Relaxed structures: Fm-3m Pd(100) on P21/m PbTi3O7(001)

10 cells of Pd(100) on 3 of PbTi3O7(001), with [001] along [1-10]; the film is strained by +1.5% and −2.4% in the plane and +1.0% along its normal. The learned potential PET-MAD placed the film on the substrate, for up to three pairs of terminations. DFT then relaxed up to 6 Å on each side of the interface, with the rest of the substrate held and the rest of the film rigid, and the same atoms of each slab alone.

The interface (O84Pb12Pd60Ti36), relaxed in r2SCAN+rVV10:
192
Lattice="3.8079 6.5848 0 -7.6159 6.5848 0 0 0 46.08" pbc="T T F"
O -6.661 7.474 7.075
O -2.853 7.474 7.075
O 0.955 7.474 7.075
O -2.853 3.872 7.553
O 0.955 3.872 7.553
O -2.853 10.457 7.553
Ti -6.66 5.826 7.801
Ti -2.852 5.826 7.801
Ti 0.956 5.826 7.801
O -4.758 5.766 8.095
O -0.95 5.766 8.095
O 2.858 5.766 8.095
Ti 0.956 2.302 8.352
Ti -2.852 8.887 8.352
Ti 0.956 8.887 8.352
O -0.95 1.983 8.934
O -4.758 8.568 8.934
O -0.95 8.568 8.934
O -6.661 6.561 9.561
O -2.853 6.561 9.561
O 0.955 6.561 9.561
Ti -4.757 6.417 9.97
Ti -0.949 6.417 9.97
Ti 2.859 6.417 9.97
O -2.854 2.863 10.351
O 0.954 2.863 10.351
O -2.854 9.448 10.351
O -4.756 4.82 10.683
O -0.948 4.82 10.683
O -4.756 11.405 10.683
Ti -0.954 2.895 10.817
Ti -4.762 9.48 10.817
Ti -0.954 9.48 10.817
O -0.953 0.94 11.481
O -4.761 7.525 11.481
O -0.953 7.525 11.481
O -0.952 3.151 12.641
O -4.76 9.736 12.641
O -0.952 9.736 12.641
Pb -2.856 4.875 12.891
Pb 0.952 4.875 12.891
Pb -2.856 11.46 12.891
Ti -0.952 1.275 13.422
Ti -4.76 7.86 13.422
Ti -0.952 7.86 13.422
O -6.664 8.067 13.709
O -2.856 8.067 13.709
O 0.952 8.067 13.709
O -4.76 6.071 13.911
O -0.952 6.071 13.911
O 2.856 6.071 13.911
O -2.856 4.048 15.079
O 0.952 4.048 15.079
O -2.856 10.633 15.079
O -0.952 2.053 15.281
O -4.76 8.638 15.281
O -0.952 8.638 15.281
Ti 0.952 2.26 15.568
Ti -2.856 8.844 15.568
Ti 0.952 8.844 15.568
Pb -4.76 5.244 16.099
Pb -0.952 5.244 16.099
Pb 2.856 5.244 16.099
O -6.664 6.968 16.349
O -2.856 6.968 16.349
O 0.952 6.968 16.349
O -2.856 2.64 17.523
O 0.952 2.64 17.523
O -2.856 9.225 17.523
Ti -6.664 7.252 18.147
Ti -2.856 7.252 18.147
Ti 0.952 7.252 18.147
O -2.856 5.335 18.436
O 0.952 5.335 18.436
O -2.856 11.92 18.436
O -4.76 7.33 18.551
O -0.952 7.33 18.551
O 2.856 7.33 18.551
Ti -2.856 3.701 19.116
Ti 0.952 3.701 19.116
Ti -2.856 10.285 19.116
O -0.952 3.442 19.577
O -4.76 10.027 19.577
O -0.952 10.026 19.577
O -6.664 8.203 20.026
O -2.856 8.203 20.026
O 0.952 8.203 20.026
Ti -0.952 1.359 20.487
Ti -4.76 7.944 20.487
Ti -0.952 7.944 20.487
O -2.856 4.314 21.052
O 0.952 4.314 21.052
O -2.856 10.899 21.052
O -4.76 6.31 21.167
O -0.952 6.31 21.167
O 2.856 6.31 21.167
Ti -4.76 4.393 21.456
Ti -0.952 4.393 21.456
Ti -4.76 10.977 21.456
O -0.943 2.415 22.064
O -4.762 9.001 22.07
O -0.96 8.99 22.073
O -4.72 11.25 23.248
O -4.752 4.646 23.25
O -1 4.651 23.252
Pb -6.65 6.413 23.538
Pb -2.859 6.371 23.588
Pb 0.945 6.315 23.661
Ti -0.993 2.751 24.001
Ti -0.958 9.31 24.016
Ti -4.716 9.368 24.001
O -2.868 2.906 24.326
O 0.952 3.015 24.283
O -2.85 9.533 24.327
O -0.928 0.984 24.506
O -4.783 7.607 24.531
O -0.957 7.555 24.557
O -0.969 3.501 25.822
O -0.957 10.142 25.818
O -4.746 10.169 25.824
O -2.794 5.638 25.876
O 0.866 5.563 25.933
O -6.62 5.745 25.898
Ti 0.946 3.681 26.052
Ti -2.873 3.822 26.113
Ti -2.83 10.506 26.103
Pb -0.957 6.677 26.915
Pb 2.96 7.034 26.927
Pb -4.858 7.163 26.925
O 0.943 2.142 27.129
O -2.831 3.137 27.758
O -2.88 9.9 27.776
Pd -1.986 1.809 29.203
Pd 0.661 2.608 29.156
Pd -2.735 4.593 29.236
Pd -0.095 5.2 29.195
Pd 2.556 5.765 29.306
Pd -6.212 6.486 29.296
Pd -3.518 7.156 29.311
Pd -4.328 9.761 29.278
Pd -1.568 10.501 29.286
Pd -0.862 7.833 29.356
Pd -0.311 0.919 31.213
Pd -1.022 3.512 31.196
Pd 1.605 4.143 31.239
Pd -1.815 6.111 31.242
Pd -4.478 5.484 31.258
Pd 0.857 6.791 31.26
Pd -5.261 8.139 31.254
Pd -2.575 8.791 31.278
Pd 0.128 9.457 31.262
Pd -3.341 11.425 31.27
Pd -1.995 1.869 33.207
Pd 0.659 2.525 33.209
Pd -2.748 4.498 33.206
Pd -0.092 5.146 33.207
Pd 2.561 5.818 33.203
Pd -6.207 6.486 33.202
Pd -3.526 7.126 33.205
Pd -0.86 7.787 33.202
Pd -4.288 9.769 33.216
Pd -1.609 10.431 33.214
Pd -0.288 0.878 35.16
Pd -1.049 3.511 35.16
Pd 1.616 4.17 35.16
Pd -4.476 5.487 35.16
Pd -1.811 6.145 35.16
Pd 0.855 6.804 35.16
Pd -5.238 8.121 35.16
Pd -2.572 8.779 35.16
Pd 0.093 9.438 35.16
Pd -3.334 11.413 35.16
Pd -2.005 1.861 37.112
Pd 0.66 2.519 37.112
Pd -2.767 4.495 37.112
Pd -0.101 5.153 37.112
Pd 2.564 5.812 37.112
Pd -6.194 6.47 37.112
Pd -3.528 7.129 37.112
Pd -0.863 7.787 37.112
Pd -4.29 9.762 37.112
Pd -1.624 10.421 37.112
Pd -0.293 0.874 39.053
Pd -1.054 3.508 39.053
Pd 1.611 4.167 39.053
Pd -4.481 5.484 39.053
Pd -1.816 6.142 39.053
Pd 0.85 6.8 39.053
Pd -5.243 8.117 39.053
Pd -2.577 8.776 39.053
Pd 0.088 9.434 39.053
Pd -3.339 11.41 39.053

The strained slab of Fm-3m Pd(100) alone (Pd60), relaxed in r2SCAN+rVV10:
60
Lattice="3.8079 6.5848 0 -7.6159 6.5848 0 0 0 23.04" pbc="T T F"
Pd -2.004 1.846 6.657
Pd 0.662 2.505 6.658
Pd -2.763 4.481 6.655
Pd -0.099 5.14 6.657
Pd 2.568 5.799 6.66
Pd -6.191 6.456 6.658
Pd -3.526 7.113 6.657
Pd -0.861 7.774 6.658
Pd -4.286 9.749 6.659
Pd -1.619 10.408 6.658
Pd -0.287 0.858 8.596
Pd -1.052 3.491 8.595
Pd 1.615 4.15 8.594
Pd -4.475 5.466 8.597
Pd -1.813 6.125 8.595
Pd 0.853 6.784 8.595
Pd -5.238 8.1 8.595
Pd -2.572 8.759 8.595
Pd 0.094 9.418 8.595
Pd -3.333 11.393 8.596
Pd -2.002 1.843 10.545
Pd 0.663 2.504 10.544
Pd -2.763 4.478 10.546
Pd -0.098 5.137 10.544
Pd 2.567 5.794 10.544
Pd -6.191 6.455 10.545
Pd -3.526 7.113 10.545
Pd -0.86 7.771 10.545
Pd -4.287 9.746 10.544
Pd -1.621 10.405 10.545
Pd -0.288 0.856 12.492
Pd -1.05 3.49 12.492
Pd 1.616 4.149 12.492
Pd -4.477 5.466 12.492
Pd -1.811 6.124 12.492
Pd 0.854 6.783 12.492
Pd -5.239 8.1 12.492
Pd -2.573 8.758 12.492
Pd 0.093 9.417 12.492
Pd -3.335 11.392 12.492
Pd -2.006 1.84 14.443
Pd 0.66 2.498 14.443
Pd -2.767 4.474 14.443
Pd -0.102 5.132 14.443
Pd 2.564 5.791 14.443
Pd -6.194 6.449 14.443
Pd -3.529 7.107 14.443
Pd -0.863 7.766 14.443
Pd -4.29 9.741 14.443
Pd -1.625 10.4 14.443
Pd -0.293 0.853 16.385
Pd -1.055 3.487 16.385
Pd 1.611 4.145 16.385
Pd -4.482 5.462 16.385
Pd -1.817 6.121 16.385
Pd 0.849 6.779 16.385
Pd -5.244 8.096 16.385
Pd -2.578 8.755 16.385
Pd 0.087 9.413 16.385
Pd -3.34 11.389 16.385

The interface (O84Pb12Pd60Ti36), relaxed in r2SCAN+rVV10:
192
Lattice="3.8079 6.5848 0 -7.6159 6.5848 0 0 0 44.8" pbc="T T F"
O -0.954 1.172 6.551
O -4.762 7.757 6.551
O -0.954 7.757 6.551
Pb -2.86 2.668 6.803
Pb 0.947 2.668 6.803
Pb -2.86 9.253 6.803
O -4.762 4.562 7.71
O -0.954 4.562 7.71
O -4.762 11.147 7.71
Ti -4.765 6.394 7.756
Ti -0.957 6.394 7.756
Ti 2.851 6.394 7.756
O -6.668 6.572 8.047
O -2.86 6.572 8.047
O 0.948 6.572 8.047
O -2.859 2.515 9.114
O 0.948 2.515 9.114
O -2.859 9.1 9.114
O -4.763 7.141 9.573
O -0.955 7.141 9.573
O 2.853 7.141 9.573
Ti -6.667 7.363 9.84
Ti -2.859 7.363 9.84
Ti 0.949 7.363 9.84
Pb -0.954 3.824 9.961
Pb -4.762 10.409 9.961
Pb -0.954 10.409 9.961
O -2.859 5.472 10.563
O 0.949 5.472 10.563
O -2.859 12.057 10.563
O -6.667 7.718 11.735
O -2.859 7.718 11.735
O 0.949 7.718 11.735
Ti -2.856 5.727 12.355
Ti 0.952 5.727 12.355
Ti -2.856 12.312 12.355
O -2.856 3.81 12.644
O 0.952 3.81 12.644
O -2.856 10.395 12.644
O -4.76 5.806 12.759
O -0.952 5.805 12.759
O 2.856 5.805 12.759
Ti 0.952 2.176 13.324
Ti -2.856 8.76 13.324
Ti 0.952 8.76 13.324
O -0.952 1.917 13.785
O -4.76 8.502 13.785
O -0.952 8.502 13.785
O -6.664 6.678 14.234
O -2.856 6.678 14.234
O 0.952 6.678 14.234
Ti -4.76 6.419 14.695
Ti -0.952 6.419 14.695
Ti 2.856 6.419 14.695
O -2.856 2.789 15.26
O 0.952 2.789 15.26
O -2.856 9.374 15.26
O -4.76 4.785 15.375
O -0.952 4.785 15.375
O -4.76 11.37 15.375
Ti -0.952 2.868 15.664
Ti -4.76 9.453 15.664
Ti -0.952 9.453 15.664
O -0.952 0.895 16.288
O -4.76 7.479 16.288
O -0.952 7.479 16.288
O -0.952 3.151 17.462
O -4.76 9.736 17.462
O -0.952 9.736 17.462
Pb -2.856 4.875 17.712
Pb 0.952 4.875 17.712
Pb -2.856 11.46 17.712
Ti -0.952 1.275 18.243
Ti -4.76 7.86 18.243
Ti -0.952 7.86 18.243
O -6.664 8.067 18.53
O -2.856 8.067 18.53
O 0.952 8.067 18.53
O -4.76 6.071 18.732
O -0.952 6.071 18.732
O 2.856 6.071 18.732
O -2.856 4.048 19.9
O 0.952 4.048 19.9
O -2.856 10.633 19.9
O -0.952 2.053 20.102
O -4.76 8.638 20.102
O -0.952 8.638 20.102
Ti 0.952 2.26 20.389
Ti -2.856 8.844 20.389
Ti 0.952 8.844 20.389
Pb -4.76 5.244 20.92
Pb -0.952 5.244 20.92
Pb 2.856 5.244 20.92
O -6.664 6.968 21.17
O -2.856 6.968 21.17
O 0.952 6.968 21.17
O -2.87 2.617 22.334
O 0.972 2.628 22.348
O -2.867 9.2 22.346
Ti 0.951 7.243 22.97
Ti -6.664 7.251 22.969
Ti -2.859 7.251 22.97
O -2.85 5.318 23.185
O 0.976 5.326 23.238
O -2.893 11.913 23.206
O -4.758 7.27 23.428
O -0.958 7.265 23.426
O 2.855 7.338 23.368
Ti -2.854 3.71 23.887
Ti 0.968 3.701 23.922
Ti -2.883 10.303 23.912
O -0.96 10.096 24.332
O -0.948 3.491 24.367
O -4.765 10.058 24.403
O -2.852 8.166 24.848
O 0.933 8.177 24.841
O -6.656 8.179 24.855
Ti -0.959 1.32 25.315
Ti -4.757 7.891 25.361
Ti -0.962 7.873 25.354
O -2.864 4.346 25.769
O 0.938 4.315 25.846
O -2.842 10.93 25.794
O 2.843 6.281 26.012
Ti -4.76 4.351 26.151
Ti -0.963 4.371 26.205
O -4.749 6.308 26.216
O -0.987 6.324 26.27
Ti -4.766 10.989 26.263
O -0.979 2.498 26.767
O -4.629 9.089 26.814
O -1.02 9.114 26.766
Pd -4.86 5.894 28.39
Pd -2.14 6.485 28.42
Pd -2.921 9.142 28.436
Pd -0.665 1.218 28.481
Pd 1.316 4.591 28.49
Pd 0.525 7.168 28.535
Pd -5.682 8.51 28.521
Pd -0.175 9.87 28.536
Pd -3.693 11.78 28.488
Pd -1.338 3.929 28.61
Pd -3.863 7.504 30.437
Pd -1.245 8.18 30.446
Pd -1.953 10.839 30.436
Pd -2.362 2.236 30.513
Pd 0.336 2.906 30.514
Pd -3.117 4.903 30.455
Pd -0.434 5.561 30.508
Pd 2.242 6.215 30.493
Pd -6.525 6.886 30.454
Pd -4.6 10.147 30.467
Pd -0.622 1.261 32.447
Pd -1.401 3.906 32.428
Pd 1.291 4.56 32.438
Pd -4.821 5.882 32.426
Pd -2.171 6.541 32.434
Pd 0.494 7.196 32.445
Pd -5.56 8.509 32.431
Pd -2.909 9.174 32.423
Pd -0.262 9.839 32.417
Pd -3.662 11.804 32.418
Pd -2.344 2.258 34.384
Pd 0.322 2.917 34.384
Pd -3.105 4.892 34.384
Pd -0.44 5.551 34.384
Pd 2.226 6.209 34.384
Pd -6.532 6.868 34.384
Pd -3.867 7.526 34.384
Pd -1.201 8.185 34.384
Pd -4.628 10.16 34.384
Pd -1.963 10.819 34.384
Pd -0.634 1.266 36.336
Pd -1.396 3.9 36.336
Pd 1.27 4.559 36.336
Pd -4.823 5.875 36.336
Pd -2.157 6.534 36.336
Pd 0.508 7.192 36.336
Pd -5.584 8.509 36.336
Pd -2.919 9.168 36.336
Pd -0.253 9.826 36.336
Pd -3.68 11.802 36.336
Pd -2.349 2.255 38.277
Pd 0.317 2.913 38.277
Pd -3.11 4.889 38.277
Pd -0.445 5.547 38.277
Pd 2.221 6.206 38.277
Pd -6.537 6.864 38.277
Pd -3.872 7.523 38.277
Pd -1.206 8.181 38.277
Pd -4.633 10.157 38.277
Pd -1.968 10.815 38.277
